Relaxed crystal structures

Sr5Sb2As (Pnma), relaxed in r2SCAN+rVV10:
{"group": "Pnma", "cell": {"a": 13.104, "b": 9.835, "c": 8.608}, "sites": [["Sr", "4c", 0.0023, 0.25, 0.0423], ["Sr", "4c", 0.2162, 0.25, 0.3315], ["Sr", "4c", 0.297, 0.25, 0.8583], ["Sr", "8d", 0.0746, 0.0365, 0.6861], ["Sb", "8d", 0.1714, 0.5104, 0.0663], ["As", "4c", 0.4855, 0.25, 0.0747]]}

Sr3LaSbTe3 (P4/mmm), relaxed in r2SCAN+rVV10:
{"group": "P4/mmm", "cell": {"a": 6.649, "c": 6.574}, "sites": [["La", "1a", 0, 0, 0], ["Sr", "1c", 0.5, 0.5, 0], ["Sr", "2e", 0, 0.5, 0.5], ["Sb", "1b", 0, 0, 0.5], ["Te", "1d", 0.5, 0.5, 0.5], ["Te", "2f", 0, 0.5, 0]]}

Sr2MgSb2 (P42/mcm), relaxed in r2SCAN+rVV10:
{"group": "P4_2/mcm", "cell": {"a": 6.971, "c": 6.843}, "sites": [["Mg", "2b", 0, 0, 0.25], ["Sb", "4i", 0.2306, 0.2306, 0], ["Sr", "4j", 0.289, 0.289, 0.5]]}

Sr2BeSb2 (P42/mcm), relaxed in r2SCAN+rVV10:
{"group": "P4_2/mcm", "cell": {"a": 6.707, "c": 6.603}, "sites": [["Be", "2b", 0, 0, 0.25], ["Sb", "4i", 0.2127, 0.2127, 0], ["Sr", "4j", 0.2799, 0.2799, 0.5]]}

Sr2BeSb2 (P42/mcm), relaxed in r2SCANh:
{"group": "P4_2/mcm", "cell": {"a": 6.736, "c": 6.631}, "sites": [["Be", "2b", 0, 0, 0.25], ["Sb", "4i", 0.2117, 0.2117, 0], ["Sr", "4j", 0.2794, 0.2794, 0.5]]}

Sr2BeSbAs (I4122), relaxed in r2SCAN+rVV10:
{"group": "I4_122", "cell": {"a": 9.234, "c": 12.761}, "sites": [["Sr", "16g", 0.2618, 0.5308, 0.121], ["Be", "8d", 0.2509, 0.2509, 0], ["Sb", "8f", 0.0312, 0.25, 0.125], ["As", "8f", 0.4504, 0.25, 0.125]]}

Sr2BeAs2 (P42/mcm), relaxed in r2SCAN+rVV10:
{"group": "P4_2/mcm", "cell": {"a": 6.349, "c": 6.167}, "sites": [["Be", "2b", 0, 0, 0.25], ["As", "4i", 0.2061, 0.2061, 0], ["Sr", "4j", 0.282, 0.282, 0.5]]}

Sr4BeSb2Te2 (P42/mmc), relaxed in r2SCAN+rVV10:
{"group": "P4_2/mmc", "cell": {"a": 9.486, "c": 6.623}, "sites": [["Be", "2e", 0, 0, 0.25], ["Sb", "4j", 0.2166, 0, 0], ["Sr", "4l", 0.2758, 0, 0.5], ["Te", "4m", 0.2603, 0.5, 0], ["Sr", "4k", 0.2429, 0.5, 0.5]]}

Sr4BeSb2Te2 (Pccm), relaxed in r2SCAN+rVV10:
{"group": "Pccm", "cell": {"a": 13.348, "b": 6.715, "c": 6.625}, "sites": [["Be", "2e", 0, 0, 0.25], ["Sb", "4q", 0.1106, 0.2044, 0], ["Sr", "4q", 0.1347, 0.7068, 0], ["Sr", "4q", 0.3707, 0.2385, 0], ["Te", "4q", 0.3793, 0.7406, 0]]}

Sr2BeSb2 (Ibam), relaxed in r2SCAN+rVV10:
{"group": "Ibam", "cell": {"a": 13.338, "b": 6.781, "c": 6.573}, "sites": [["Be", "4a", 0, 0, 0.25], ["Sb", "8j", 0.1096, 0.2016, 0], ["Sr", "8j", 0.1371, 0.7017, 0]]}
